Tetragonal CuIn3N2S2 from first principles

This crystal was modelled from CuIn3P2S2 (P-4m2; itself a constructed crystal) by replacing P by N.

We optimised the atoms and lattice with plane-wave r2SCAN in our DFT code, keeping the symmetry. For comparison we relaxed it with the hybrid HSE06 (our DFT code), PBEsol (our DFT code) and the machine-learned potential SevenNet-l3i5.

Computing times, on virtual CPUs of a shared AMD EPYC server
Method | k-points | One run
r2SCAN (our DFT code) | 6×6×2 | 34 s on 1 CPU
PBEsol (our DFT code) | 6×6×2 | 24 s on 1 CPU
TM (VASP) | 6×6×2 | not given
r2SCAN+SOC (our DFT code) | 6×6×2 | 78 s on 1 CPU
HSE06 (our DFT code) | 6×6×2 | 82 s on 2 CPUs
HSE12s (our DFT code) | 6×6×2 | 79 s on 2 CPUs
SevenNet-l3i5 | n/a | under 1 s on 1 CPU
One run is the wall time to compute the 8-atom cell from scratch, at fixed geometry with those k-points, plus any analysis of its bands, orbitals and charges, which differs between methods.

The formation energy's elemental references include the S8 molecule.

Formation energy (eV/atom): r2SCAN gives −0.337, HSE06 gives −0.230, PBEsol gives −0.225, SevenNet-l3i5 gives −0.206
Volume per atom (Å³): r2SCAN gives 18.19, HSE06 gives 18.21, PBEsol gives 17.94, SevenNet-l3i5 gives 18.58
Bulk modulus (GPa): HSE06 gives 100, PBEsol gives 102, SevenNet-l3i5 gives 94
Shear modulus (GPa): HSE06 gives 38, PBEsol gives 36, SevenNet-l3i5 gives 33
Debye temperature from elasticity (K): HSE06 gives 329, PBEsol gives 318, SevenNet-l3i5 gives 306
Highest TO phonon at Γ (cm⁻¹): r2SCAN gives 514, HSE06 gives 533, PBEsol gives 501, SevenNet-l3i5 gives 495

It has no band gap in r2SCAN. It has none in HSE06 either.

At 0 K, r2SCAN finds no imaginary vibration at the zone centre.

{"space_group": "P-4m2 (No. 115)", "abc_angstrom": [3.713, 3.713, 10.556], "angles": [90, 90, 90], "sites": [["N", "2g", 0, 0.5, 0.3895], ["S", "2g", 0.5, 0, 0.1247], ["Cu", "1a", 0, 0, 0], ["In", "1d", 0, 0, 0.5], ["In", "2f", 0.5, 0.5, 0.2788]]}

Cu has 4 S at 2.28 Å.